Relaxed structures from a DFT study of Rh(PF3)3 adsorbed on Al/Rh-terminated RhAl(110)

They can include metastable forms and reference structures, such as a clean host or a free molecule. Learned potentials proposed many of the starting structures, and made any amorphous part.

A slab (Al56F9P3Rh57), relaxed in rev-vdW-DF2 with the first 56 atoms held:
125
Lattice="14.6469 0 0 -4.8823 12.0831 0 0 0 25" pbc="T T F"
Al 3.662 0 6
Al 10.985 0 6
Rh 1.221 0.863 6
Rh 8.544 0.863 6
Al 6.103 1.726 6
Al 13.426 1.726 6
Rh 3.662 2.589 6
Rh 10.985 2.589 6
Al 1.221 3.452 6
Al 8.544 3.452 6
Rh -1.221 4.315 6
Rh 6.103 4.315 6
Al 3.662 5.178 6
Al 10.985 5.178 6
Rh 1.221 6.042 6
Rh 8.544 6.042 6
Al -1.221 6.905 6
Al 6.103 6.905 6
Rh 3.662 7.768 6
Rh 10.985 7.768 6
Al 1.221 8.631 6
Al 8.544 8.631 6
Rh -1.221 9.494 6
Rh 6.103 9.494 6
Al -3.662 10.357 6
Al 3.662 10.357 6
Rh 1.221 11.22 6
Rh 8.544 11.22 6
Al 0 0 8.114
Al 7.323 0 8.114
Rh 4.882 0.863 8.114
Rh 12.206 0.863 8.114
Al 2.441 1.726 8.114
Al 9.765 1.726 8.114
Rh 0 2.589 8.114
Rh 7.323 2.589 8.114
Al 4.882 3.452 8.114
Al 12.206 3.452 8.114
Rh 2.441 4.315 8.114
Rh 9.765 4.315 8.114
Al 0 5.178 8.114
Al 7.323 5.178 8.114
Rh -2.441 6.042 8.114
Rh 4.882 6.042 8.114
Al 2.441 6.905 8.114
Al 9.765 6.905 8.114
Rh 0 7.768 8.114
Rh 7.323 7.768 8.114
Al -2.441 8.631 8.114
Al 4.882 8.631 8.114
Rh 2.441 9.494 8.114
Rh 9.765 9.494 8.114
Al 0 10.357 8.114
Al 7.323 10.357 8.114
Rh -2.441 11.22 8.114
Rh 4.882 11.22 8.114
Al 10.989 0 10.236
Rh 1.226 0.854 10.185
Rh 8.547 0.863 10.179
Al 6.107 1.73 10.237
Al 13.428 1.725 10.237
Rh 3.664 2.586 10.18
Rh 10.986 2.589 10.182
Al 1.222 3.451 10.235
Al 8.545 3.452 10.234
Rh -1.22 4.315 10.181
Rh 6.104 4.315 10.181
Al 3.661 5.177 10.236
Al 10.981 5.172 10.236
Rh 8.542 6.041 10.178
Rh 1.209 6.058 10.195
Al 6.1 6.904 10.235
Rh 3.66 7.769 10.18
Rh 10.989 7.769 10.191
Al 8.539 8.628 10.237
Rh -1.217 9.489 10.185
Rh 6.102 9.493 10.184
Al -3.659 10.358 10.246
Al 3.668 10.359 10.236
Rh 1.217 11.217 10.191
Rh 8.546 11.217 10.181
Al -1.223 12.081 10.246
Al -1.221 6.906 10.253
Al 1.219 8.631 10.252
Rh 4.89 0.889 12.236
Rh 12.21 0.859 12.241
Rh -0.001 2.589 12.24
Rh 7.334 2.597 12.241
Rh 2.445 4.311 12.237
Rh 9.755 4.305 12.242
Rh 4.882 6.041 12.241
Rh 12.195 6.008 12.234
Rh 7.312 7.757 12.242
Rh 2.473 9.495 12.234
Rh 9.74 9.493 12.237
Rh 4.895 11.228 12.244
Rh 0.015 7.747 12.303
Rh -2.449 11.231 12.265
Al 0 0.007 12.409
Al 7.345 0.017 12.392
Al 2.433 1.729 12.409
Al 9.773 1.727 12.43
Al 12.201 3.434 12.427
Al 4.889 3.466 12.423
Al 0.008 5.163 12.403
Al 7.318 5.175 12.43
Al 2.454 6.892 12.404
Al 9.743 6.887 12.392
Al -2.479 8.602 12.379
Al 4.892 8.629 12.427
Al 0.038 10.384 12.379
Al 7.315 10.354 12.423
Rh -1.211 9.478 14.399
F -0.432 6.287 15.268
F 1.546 7.696 15.271
P -0.039 7.829 15.294
F 4.113 0.595 15.357
F 10.263 10.101 15.35
P -3.106 9.181 15.54
P -0.31 11.171 15.541
F 10.793 7.78 15.569
F 1.256 11.426 15.565
F -0.129 7.949 16.881
F -2.979 9.358 17.104
F -0.512 11.104 17.106

A slab (Al56F9P3Rh57), relaxed in rev-vdW-DF2 with the first 56 atoms held:
125
Lattice="14.6469 0 0 -4.8823 12.0831 0 0 0 25" pbc="T T F"
Al 3.662 0 6
Al 10.985 0 6
Rh 1.221 0.863 6
Rh 8.544 0.863 6
Al 6.103 1.726 6
Al 13.426 1.726 6
Rh 3.662 2.589 6
Rh 10.985 2.589 6
Al 1.221 3.452 6
Al 8.544 3.452 6
Rh -1.221 4.315 6
Rh 6.103 4.315 6
Al 3.662 5.178 6
Al 10.985 5.178 6
Rh 1.221 6.042 6
Rh 8.544 6.042 6
Al -1.221 6.905 6
Al 6.103 6.905 6
Rh 3.662 7.768 6
Rh 10.985 7.768 6
Al 1.221 8.631 6
Al 8.544 8.631 6
Rh -1.221 9.494 6
Rh 6.103 9.494 6
Al -3.662 10.357 6
Al 3.662 10.357 6
Rh 1.221 11.22 6
Rh 8.544 11.22 6
Al 0 0 8.114
Al 7.323 0 8.114
Rh 4.882 0.863 8.114
Rh 12.206 0.863 8.114
Al 2.441 1.726 8.114
Al 9.765 1.726 8.114
Rh 0 2.589 8.114
Rh 7.323 2.589 8.114
Al 4.882 3.452 8.114
Al 12.206 3.452 8.114
Rh 2.441 4.315 8.114
Rh 9.765 4.315 8.114
Al 0 5.178 8.114
Al 7.323 5.178 8.114
Rh -2.441 6.042 8.114
Rh 4.882 6.042 8.114
Al 2.441 6.905 8.114
Al 9.765 6.905 8.114
Rh 0 7.768 8.114
Rh 7.323 7.768 8.114
Al -2.441 8.631 8.114
Al 4.882 8.631 8.114
Rh 2.441 9.494 8.114
Rh 9.765 9.494 8.114
Al 0 10.357 8.114
Al 7.323 10.357 8.114
Rh -2.441 11.22 8.114
Rh 4.882 11.22 8.114
Al 3.665 0 10.249
Al 10.991 0 10.236
Rh 1.223 0.858 10.182
Rh 8.542 0.862 10.188
Al 6.101 1.726 10.248
Al 13.43 1.726 10.235
Rh 3.669 2.579 10.187
Rh 10.989 2.59 10.177
Al 1.222 3.452 10.237
Al 8.546 3.457 10.238
Rh -1.22 4.315 10.181
Rh 6.104 4.312 10.183
Al 3.663 5.178 10.236
Al 10.985 5.178 10.234
Rh 1.219 6.043 10.181
Rh 8.544 6.041 10.181
Al -1.225 6.899 10.236
Al 6.102 6.905 10.238
Rh 3.652 7.784 10.194
Rh 10.983 7.767 10.178
Al 8.54 8.629 10.235
Rh -1.217 9.498 10.194
Rh 6.101 9.495 10.181
Al -3.667 10.354 10.237
Al 3.661 10.357 10.249
Rh 1.221 11.218 10.183
Rh 8.544 11.219 10.183
Al 1.221 8.634 10.252
Rh 12.217 0.871 12.242
Rh 0.002 2.586 12.241
Rh 7.329 2.613 12.241
Rh 2.439 4.318 12.239
Rh 9.775 4.323 12.241
Rh 4.885 6.039 12.239
Rh 12.195 6.029 12.243
Rh -0.013 7.738 12.235
Rh 7.322 7.767 12.242
Rh 9.751 9.483 12.241
Rh -2.467 11.221 12.24
Rh 4.91 11.217 12.237
Rh 4.87 0.878 12.273
Rh 2.452 9.478 12.292
Al 7.361 0.023 12.357
Al 2.437 1.74 12.402
Al 9.789 1.743 12.378
Al 4.875 3.457 12.416
Al 12.214 3.453 12.43
Al -0.006 5.16 12.425
Al 7.329 5.192 12.424
Al 2.451 6.892 12.394
Al 9.757 6.901 12.428
Al -2.463 8.607 12.384
Al 4.892 8.623 12.418
Al -0.029 10.326 12.397
Al 7.33 10.355 12.428
Al 9.753 12.082 12.419
Rh 1.238 11.27 14.402
F -2.077 11.033 15.134
F 1.328 7.999 15.252
F 7.19 2.237 15.354
P 1.968 9.443 15.413
F 8.973 0.644 15.506
P 7.385 0.669 15.51
F 3.497 9.028 15.475
P -0.661 11.683 15.47
F 3.724 1.095 15.637
F 1.768 9.526 16.985
F -0.663 11.311 17.006
F 7.206 0.617 17.082

A slab (Al56F9P3Rh57), relaxed in rev-vdW-DF2 with the first 56 atoms held:
125
Lattice="14.6469 0 0 -4.8823 12.0831 0 0 0 25" pbc="T T F"
Al 3.662 0 6
Al 10.985 0 6
Rh 1.221 0.863 6
Rh 8.544 0.863 6
Al 6.103 1.726 6
Al 13.426 1.726 6
Rh 3.662 2.589 6
Rh 10.985 2.589 6
Al 1.221 3.452 6
Al 8.544 3.452 6
Rh -1.221 4.315 6
Rh 6.103 4.315 6
Al 3.662 5.178 6
Al 10.985 5.178 6
Rh 1.221 6.042 6
Rh 8.544 6.042 6
Al -1.221 6.905 6
Al 6.103 6.905 6
Rh 3.662 7.768 6
Rh 10.985 7.768 6
Al 1.221 8.631 6
Al 8.544 8.631 6
Rh -1.221 9.494 6
Rh 6.103 9.494 6
Al -3.662 10.357 6
Al 3.662 10.357 6
Rh 1.221 11.22 6
Rh 8.544 11.22 6
Al 0 0 8.114
Al 7.323 0 8.114
Rh 4.882 0.863 8.114
Rh 12.206 0.863 8.114
Al 2.441 1.726 8.114
Al 9.765 1.726 8.114
Rh 0 2.589 8.114
Rh 7.323 2.589 8.114
Al 4.882 3.452 8.114
Al 12.206 3.452 8.114
Rh 2.441 4.315 8.114
Rh 9.765 4.315 8.114
Al 0 5.178 8.114
Al 7.323 5.178 8.114
Rh -2.441 6.042 8.114
Rh 4.882 6.042 8.114
Al 2.441 6.905 8.114
Al 9.765 6.905 8.114
Rh 0 7.768 8.114
Rh 7.323 7.768 8.114
Al -2.441 8.631 8.114
Al 4.882 8.631 8.114
Rh 2.441 9.494 8.114
Rh 9.765 9.494 8.114
Al 0 10.357 8.114
Al 7.323 10.357 8.114
Rh -2.441 11.22 8.114
Rh 4.882 11.22 8.114
Al 3.661 0 10.249
Al 10.988 0 10.235
Rh 1.23 0.852 10.189
Rh 8.548 0.864 10.176
Al 6.104 1.731 10.238
Al 13.427 1.727 10.236
Rh 3.663 2.586 10.183
Rh 10.985 2.59 10.18
Al 1.222 3.452 10.236
Al 8.543 3.453 10.234
Rh -1.223 4.318 10.181
Rh 6.102 4.315 10.181
Al 3.661 5.179 10.238
Al 10.981 5.174 10.238
Rh 8.541 6.041 10.178
Rh 1.213 6.056 10.191
Al 6.098 6.904 10.236
Rh 3.659 7.77 10.182
Rh 10.989 7.771 10.196
Al 1.219 8.63 10.249
Al 8.538 8.628 10.238
Rh -1.221 9.493 10.183
Rh 6.102 9.493 10.184
Al -3.658 10.357 10.25
Al 3.666 10.357 10.237
Rh 1.218 11.219 10.187
Rh 8.546 11.216 10.181
Al -1.22 6.908 10.251
Rh 4.887 0.887 12.242
Rh 12.206 0.86 12.24
Rh -0.002 2.593 12.238
Rh 7.333 2.597 12.24
Rh 2.446 4.313 12.239
Rh 9.753 4.304 12.242
Rh 4.879 6.042 12.242
Rh 12.196 6.012 12.239
Rh 7.307 7.758 12.243
Rh 2.463 9.492 12.241
Rh 9.736 9.495 12.239
Rh 4.892 11.228 12.241
Rh 0.009 7.751 12.285
Rh -2.456 11.236 12.28
Al -0.008 0.017 12.391
Al 7.346 0.018 12.371
Al 2.436 1.734 12.42
Al 9.772 1.728 12.428
Al 12.199 3.432 12.42
Al 4.888 3.465 12.427
Al 0.015 5.166 12.389
Al 7.314 5.175 12.429
Al 2.447 6.899 12.42
Al 9.74 6.885 12.387
Al -2.476 8.604 12.399
Al 4.886 8.629 12.428
Al 0.029 10.378 12.358
Al 7.309 10.356 12.419
Rh -1.205 9.522 14.408
F 10.156 9.795 15.141
F -1.757 6.287 15.169
F 5.281 0.226 15.448
P -0.886 7.592 15.432
P -3.006 10.288 15.437
F 0.535 6.901 15.54
F 1.875 10.419 15.48
P 0.318 10.726 15.536
F -3.308 11.838 15.561
F -1.159 7.657 16.991
F -3.037 9.981 16.99
F 0.169 10.635 17.11

A slab (Al56F9P3Rh57), relaxed in rev-vdW-DF2 with the first 56 atoms held:
125
Lattice="14.6469 0 0 -4.8823 12.0831 0 0 0 25" pbc="T T F"
Al 3.662 0 6
Al 10.985 0 6
Rh 1.221 0.863 6
Rh 8.544 0.863 6
Al 6.103 1.726 6
Al 13.426 1.726 6
Rh 3.662 2.589 6
Rh 10.985 2.589 6
Al 1.221 3.452 6
Al 8.544 3.452 6
Rh -1.221 4.315 6
Rh 6.103 4.315 6
Al 3.662 5.178 6
Al 10.985 5.178 6
Rh 1.221 6.042 6
Rh 8.544 6.042 6
Al -1.221 6.905 6
Al 6.103 6.905 6
Rh 3.662 7.768 6
Rh 10.985 7.768 6
Al 1.221 8.631 6
Al 8.544 8.631 6
Rh -1.221 9.494 6
Rh 6.103 9.494 6
Al -3.662 10.357 6
Al 3.662 10.357 6
Rh 1.221 11.22 6
Rh 8.544 11.22 6
Al 0 0 8.114
Al 7.323 0 8.114
Rh 4.882 0.863 8.114
Rh 12.206 0.863 8.114
Al 2.441 1.726 8.114
Al 9.765 1.726 8.114
Rh 0 2.589 8.114
Rh 7.323 2.589 8.114
Al 4.882 3.452 8.114
Al 12.206 3.452 8.114
Rh 2.441 4.315 8.114
Rh 9.765 4.315 8.114
Al 0 5.178 8.114
Al 7.323 5.178 8.114
Rh -2.441 6.042 8.114
Rh 4.882 6.042 8.114
Al 2.441 6.905 8.114
Al 9.765 6.905 8.114
Rh 0 7.768 8.114
Rh 7.323 7.768 8.114
Al -2.441 8.631 8.114
Al 4.882 8.631 8.114
Rh 2.441 9.494 8.114
Rh 9.765 9.494 8.114
Al 0 10.357 8.114
Al 7.323 10.357 8.114
Rh -2.441 11.22 8.114
Rh 4.882 11.22 8.114
Al 3.66 0 10.233
Al 10.985 0 10.236
Rh 1.219 0.863 10.181
Rh 8.541 0.866 10.182
Al 6.098 1.723 10.237
Al 13.424 1.727 10.238
Rh 3.658 2.59 10.178
Rh 10.978 2.599 10.187
Al 1.216 3.452 10.236
Al 8.545 3.455 10.25
Rh -1.224 4.319 10.183
Rh 6.108 4.317 10.194
Al 3.655 5.176 10.236
Al 10.983 5.177 10.248
Rh 1.221 6.042 10.184
Rh 8.542 6.043 10.183
Al -1.216 6.905 10.238
Rh 3.664 7.765 10.18
Rh 10.984 7.766 10.188
Al 1.224 8.631 10.235
Al 8.544 8.631 10.25
Rh -1.217 9.495 10.176
Rh 6.115 9.479 10.194
Al -3.659 10.363 10.236
Al 3.662 10.357 10.236
Rh 1.22 11.22 10.18
Rh 8.544 11.219 10.182
Al 6.106 6.904 10.252
Rh 4.87 0.854 12.239
Rh 12.208 0.862 12.241
Rh -0.005 2.591 12.242
Rh 7.317 2.561 12.24
Rh 2.425 4.308 12.245
Rh -2.419 6.041 12.241
Rh 4.853 6.037 12.235
Rh 0.011 7.777 12.242
Rh 2.442 9.492 12.241
Rh 9.771 9.525 12.237
Rh -2.432 11.229 12.241
Rh 4.88 11.222 12.238
Rh 9.774 4.3 12.272
Rh 7.312 7.784 12.293
Al 0.005 0.016 12.429
Al 2.43 1.724 12.429
Al 9.776 1.718 12.402
Al 4.854 3.438 12.384
Al 12.206 3.445 12.416
Al 0.006 5.179 12.424
Al 7.286 5.161 12.396
Al 2.431 6.904 12.425
Al 9.798 6.934 12.357
Al 4.871 8.643 12.396
Al -2.419 8.651 12.379
Al 0.006 10.36 12.428
Al 7.318 10.369 12.416
Al 2.435 12.064 12.419
Rh 8.596 6.045 14.402
F 7.232 3.011 15.134
F 11.828 6 15.349
F 5.559 7.27 15.257
P 7.137 7.37 15.407
P 8.322 4.123 15.475
P 10.422 6.721 15.509
F 10.943 8.22 15.508
F 7.28 8.949 15.462
F 9.557 3.147 15.652
F 7.961 4.251 17.009
F 7.153 7.162 16.98
F 10.314 6.565 17.081
